Relaxed crystal structures

AuSb (Fm-3m), relaxed in r2SCAN+rVV10:
{"group": "Fm-3m", "cell": {"a": 5.67}, "sites": [["Au", "4a", 0, 0, 0], ["Sb", "4b", 0.5, 0.5, 0.5]]}

AuSb (P63/mmc), relaxed in r2SCAN+rVV10:
{"group": "P6_3/mmc", "cell": {"a": 4.4, "c": 5.571}, "sites": [["Au", "2a", 0, 0, 0], ["Sb", "2c", "1/3", "2/3", 0.25]]}
